Relaxed structures from a DFT study of AlMe2Cl adsorbed on GaN(0001), with three F for every four top Ga atoms

They can include metastable forms and reference structures, such as a clean host or a free molecule. Learned potentials proposed many of the starting structures, and made any amorphous part.

A slab (AlC2ClF9Ga48H15N48), relaxed in r2SCAN+rVV10 with the first 57 atoms held:
124
Lattice="11.0056 0 0 -5.5028 9.5311 0 0 0 32" pbc="T T F"
H 1.827 0.012 5
H -0.903 1.589 5
H 1.827 3.165 5
H 7.33 3.189 5
H 4.599 4.766 5
H 7.33 6.342 5
H 1.827 6.366 5
H -0.903 7.943 5
H 1.827 9.519 5
N 7.339 0.003 6.02
N 4.586 1.589 5.953
N 10.085 1.589 6.02
N 1.836 3.18 6.02
N 7.339 3.174 6.02
N -0.917 4.766 5.953
N 4.582 4.766 6.02
N -3.667 6.357 6.02
N 1.836 6.351 6.02
N -0.921 7.943 6.02
N 4.586 7.943 5.953
N -3.667 9.528 6.02
Ga 3.708 0.068 6.603
Ga 0.917 1.589 6.64
Ga 6.341 1.589 6.603
Ga 3.708 3.109 6.603
Ga -1.795 3.245 6.603
Ga 0.839 4.766 6.603
Ga 6.42 4.766 6.64
Ga -1.795 6.286 6.603
Ga 3.708 6.422 6.603
Ga 0.917 7.943 6.64
Ga 6.341 7.943 6.603
Ga 3.708 9.463 6.603
N 3.668 0 8.559
N 9.171 0 8.559
N 0.917 1.589 8.559
N 6.42 1.589 8.559
N -1.834 3.177 8.559
N 3.668 3.177 8.559
N 0.917 4.766 8.559
N 6.42 4.766 8.559
N -1.834 6.354 8.559
N 3.668 6.354 8.559
N -4.586 7.943 8.559
N 0.917 7.943 8.559
Ga 1.834 0 9.197
Ga 7.337 0 9.197
Ga -0.917 1.589 9.197
Ga 4.586 1.589 9.197
Ga 1.834 3.177 9.197
Ga 7.337 3.177 9.197
Ga -0.917 4.766 9.197
Ga 4.586 4.766 9.197
Ga -3.668 6.354 9.197
Ga 1.834 6.354 9.197
Ga -0.917 7.943 9.197
Ga 4.586 7.943 9.197
N 1.826 0.003 11.126
N 4.603 1.621 11.117
N 7.348 3.179 11.129
N -0.913 4.759 11.146
N 4.584 4.777 11.142
N 7.336 6.343 11.14
N -0.917 7.938 11.128
N 4.579 7.942 11.142
N 1.827 9.522 11.147
N -0.91 1.586 11.157
N 1.826 3.161 11.151
N 1.829 6.36 11.155
Ga 3.681 0.03 11.693
Ga 0.919 1.574 11.832
Ga 6.433 1.599 11.792
Ga 3.665 3.189 11.793
Ga 9.168 3.171 11.806
Ga 6.417 4.744 11.79
Ga 0.923 4.759 11.798
Ga -1.83 6.346 11.761
Ga 3.665 6.36 11.816
Ga 0.903 7.943 11.816
Ga 6.413 7.94 11.756
Ga 3.663 9.529 11.805
N 3.705 0.078 13.587
N 6.447 1.619 13.718
N 3.664 3.204 13.729
N 0.922 4.747 13.744
N 6.428 4.745 13.725
N -1.832 6.344 13.731
N -4.578 7.931 13.701
N 3.652 9.522 13.744
N 0.945 1.517 13.816
N -1.829 3.174 13.755
N 3.655 6.37 13.771
N 0.841 7.945 13.785
Ga 7.322 6.347 14.249
Ga 4.609 1.629 14.316
Ga -0.897 4.75 14.316
Ga -1.031 8.01 14.289
Ga -3.565 9.446 14.294
Ga 7.315 0.004 14.372
Ga 10.089 1.558 14.413
Ga 1.85 3.157 14.415
Ga 4.581 4.776 14.386
Ga 1.813 6.358 14.408
Ga 4.583 7.955 14.396
Ga 7.347 3.175 14.475
F -2.489 8.33 15.634
F 7.232 0.032 16.136
F 4.551 1.405 16.064
F 4.802 4.692 16.141
F 7.272 6.017 16.137
F 4.955 8.068 16.11
F 9.929 1.708 16.163
F 1.771 3.143 16.163
F 1.68 6.379 16.156
H 6.943 1.908 16.445
C 7.25 2.97 16.501
Cl -0.967 4.921 16.626
H 8.15 2.752 17.11
H 6.364 3.337 17.054
Al 7.861 4.797 17.222
C 7.576 5.115 19.081
H 6.507 5.12 19.309
H -3.026 6.086 19.377
H 8.048 4.355 19.707

A slab (AlC2ClF9Ga48H15N48), relaxed in r2SCAN+rVV10 with the first 57 atoms held:
124
Lattice="11.0056 0 0 -5.5028 9.5311 0 0 0 32" pbc="T T F"
H 1.827 0.012 5
H -0.903 1.589 5
H 1.827 3.165 5
H 7.33 3.189 5
H 4.599 4.766 5
H 7.33 6.342 5
H 1.827 6.366 5
H -0.903 7.943 5
H 1.827 9.519 5
N 7.339 0.003 6.02
N 4.586 1.589 5.953
N 10.085 1.589 6.02
N 1.836 3.18 6.02
N 7.339 3.174 6.02
N -0.917 4.766 5.953
N 4.582 4.766 6.02
N -3.667 6.357 6.02
N 1.836 6.351 6.02
N -0.921 7.943 6.02
N 4.586 7.943 5.953
N -3.667 9.528 6.02
Ga 3.708 0.068 6.603
Ga 0.917 1.589 6.64
Ga 6.341 1.589 6.603
Ga 3.708 3.109 6.603
Ga -1.795 3.245 6.603
Ga 0.839 4.766 6.603
Ga 6.42 4.766 6.64
Ga -1.795 6.286 6.603
Ga 3.708 6.422 6.603
Ga 0.917 7.943 6.64
Ga 6.341 7.943 6.603
Ga 3.708 9.463 6.603
N 3.668 0 8.559
N 9.171 0 8.559
N 0.917 1.589 8.559
N 6.42 1.589 8.559
N -1.834 3.177 8.559
N 3.668 3.177 8.559
N 0.917 4.766 8.559
N 6.42 4.766 8.559
N -1.834 6.354 8.559
N 3.668 6.354 8.559
N -4.586 7.943 8.559
N 0.917 7.943 8.559
Ga 1.834 0 9.197
Ga 7.337 0 9.197
Ga -0.917 1.589 9.197
Ga 4.586 1.589 9.197
Ga 1.834 3.177 9.197
Ga 7.337 3.177 9.197
Ga -0.917 4.766 9.197
Ga 4.586 4.766 9.197
Ga -3.668 6.354 9.197
Ga 1.834 6.354 9.197
Ga -0.917 7.943 9.197
Ga 4.586 7.943 9.197
N -0.909 1.59 11.145
N 1.839 3.173 11.124
N 7.328 3.175 11.132
N -0.954 4.766 11.115
N 4.597 4.76 11.136
N 1.846 6.36 11.13
N 7.323 6.365 11.145
N -0.897 7.94 11.145
N 4.589 7.942 11.15
N 1.83 0.012 11.152
N 4.593 1.587 11.151
N 1.833 9.52 11.158
Ga 0.888 4.768 11.687
Ga 9.178 0 11.796
Ga 0.92 1.606 11.815
Ga 6.436 1.592 11.795
Ga 3.672 3.183 11.772
Ga 9.153 3.172 11.79
Ga 6.429 4.762 11.812
Ga 3.686 6.343 11.787
Ga -1.847 6.363 11.783
Ga 0.93 7.924 11.823
Ga -4.588 7.957 11.822
Ga -1.833 9.52 11.781
N 0.835 4.77 13.575
N 9.18 0.009 13.74
N 3.666 3.173 13.733
N 9.133 3.173 13.717
N 6.433 4.757 13.738
N 3.695 6.317 13.733
N -1.852 6.377 13.713
N -1.82 9.51 13.721
N 6.435 1.577 13.761
N 0.934 1.662 13.779
N 0.967 7.875 13.818
N -4.59 7.99 13.784
Ga 4.572 1.569 14.236
Ga 1.832 3.305 14.296
Ga -0.956 4.772 14.289
Ga 1.87 6.204 14.3
Ga 1.85 0.046 14.416
Ga -0.918 1.619 14.374
Ga 4.611 4.75 14.422
Ga -3.677 6.37 14.376
Ga -0.918 7.916 14.404
Ga 4.576 7.939 14.391
Ga 1.858 9.507 14.351
Ga 7.338 3.193 14.481
F 2.225 4.753 15.645
F -0.773 4.768 16.05
F 2.074 0.444 16.115
F 10.005 1.65 16.137
F 4.823 1.695 16.129
F 4.88 4.406 16.146
F -3.647 6.318 16.134
F 4.232 7.801 16.114
F -0.837 8.048 16.151
H 8.281 4.166 16.407
C 7.543 3.351 16.505
Cl 7.318 0.04 16.653
H 8.201 2.672 17.075
H 6.819 3.931 17.102
Al 6.194 1.932 17.178
C 5.762 2.063 19.032
H 5.21 2.986 19.231
H 5.131 1.227 19.34
H 6.652 2.065 19.665

A slab (AlC2ClF9Ga48H15N48), relaxed in r2SCAN+rVV10 with the first 57 atoms held:
124
Lattice="11.0056 0 0 -5.5028 9.5311 0 0 0 32" pbc="T T F"
H 1.827 0.012 5
H -0.903 1.589 5
H 1.827 3.165 5
H 7.33 3.189 5
H 4.599 4.766 5
H 7.33 6.342 5
H 1.827 6.366 5
H -0.903 7.943 5
H 1.827 9.519 5
N 7.339 0.003 6.02
N 4.586 1.589 5.953
N 10.085 1.589 6.02
N 1.836 3.18 6.02
N 7.339 3.174 6.02
N -0.917 4.766 5.953
N 4.582 4.766 6.02
N -3.667 6.357 6.02
N 1.836 6.351 6.02
N -0.921 7.943 6.02
N 4.586 7.943 5.953
N -3.667 9.528 6.02
Ga 3.708 0.068 6.603
Ga 0.917 1.589 6.64
Ga 6.341 1.589 6.603
Ga 3.708 3.109 6.603
Ga -1.795 3.245 6.603
Ga 0.839 4.766 6.603
Ga 6.42 4.766 6.64
Ga -1.795 6.286 6.603
Ga 3.708 6.422 6.603
Ga 0.917 7.943 6.64
Ga 6.341 7.943 6.603
Ga 3.708 9.463 6.603
N 3.668 0 8.559
N 9.171 0 8.559
N 0.917 1.589 8.559
N 6.42 1.589 8.559
N -1.834 3.177 8.559
N 3.668 3.177 8.559
N 0.917 4.766 8.559
N 6.42 4.766 8.559
N -1.834 6.354 8.559
N 3.668 6.354 8.559
N -4.586 7.943 8.559
N 0.917 7.943 8.559
Ga 1.834 0 9.197
Ga 7.337 0 9.197
Ga -0.917 1.589 9.197
Ga 4.586 1.589 9.197
Ga 1.834 3.177 9.197
Ga 7.337 3.177 9.197
Ga -0.917 4.766 9.197
Ga 4.586 4.766 9.197
Ga -3.668 6.354 9.197
Ga 1.834 6.354 9.197
Ga -0.917 7.943 9.197
Ga 4.586 7.943 9.197
N 4.592 1.587 11.141
N 1.843 3.144 11.117
N 7.347 3.189 11.15
N -0.922 4.769 11.134
N 4.583 4.781 11.147
N 1.835 6.358 11.131
N 7.328 6.354 11.142
N -0.918 7.947 11.136
N -3.678 9.52 11.134
N 1.84 9.53 11.134
N -0.922 1.599 11.154
N 4.583 7.942 11.164
Ga 0.93 4.739 11.706
Ga 3.65 0.002 11.774
Ga 9.171 0.006 11.813
Ga 0.915 1.567 11.803
Ga 6.437 1.592 11.775
Ga -1.827 3.193 11.826
Ga 3.673 3.184 11.769
Ga 6.415 4.769 11.815
Ga -1.845 6.358 11.766
Ga 3.657 6.361 11.822
Ga -4.586 7.941 11.826
Ga 0.919 7.949 11.767
N 0.96 4.687 13.609
N 3.66 0.001 13.723
N 0.921 1.549 13.729
N 6.444 1.598 13.714
N 3.683 3.173 13.709
N -1.837 6.372 13.715
N 0.915 7.945 13.711
N 9.158 0.023 13.757
N -1.803 3.249 13.812
N 6.402 4.775 13.75
N 3.599 6.36 13.804
N -4.583 7.939 13.775
Ga 4.613 1.599 14.215
Ga 1.85 3.13 14.323
Ga -0.82 4.853 14.301
Ga 1.719 6.304 14.291
Ga -0.906 7.942 14.277
Ga 7.339 0.013 14.395
Ga -0.908 1.608 14.398
Ga 7.338 3.203 14.417
Ga 4.569 4.768 14.412
Ga 7.327 6.343 14.415
Ga 4.566 7.954 14.404
Ga -3.675 9.526 14.49
F 0.226 5.982 15.632
F 4.417 1.448 16.125
F 7.229 2.973 16.148
F 1.79 3.181 16.089
F 1.464 9.366 16.113
F -0.849 1.608 16.157
F 4.442 4.708 16.156
F 4.622 8.012 16.162
F -1.11 8.304 16.159
C 1.766 0.125 16.506
Cl -3.374 6.156 16.548
H 0.669 0.153 16.61
H 1.961 1.107 16.981
Al 3.822 0.128 17.091
H -3.562 8.764 17.136
C 4.158 0.144 18.963
H 5.235 0.164 19.144
H 3.725 1.024 19.443
H -1.751 8.79 19.458

The free adsorbate (AlC2ClH6), relaxed in r2SCAN+rVV10:
10
AlC2ClH6
Al 0.396 0.355 -0.295
C 1.071 -0.599 1.25
H 0.578 -0.252 2.164
H 2.146 -0.479 1.388
H 0.857 -1.669 1.178
C -1.418 0.268 -0.968
H -2.081 -0.32 -0.332
H -1.438 -0.176 -1.968
H -1.848 1.268 -1.072
Cl 1.735 1.605 -1.345
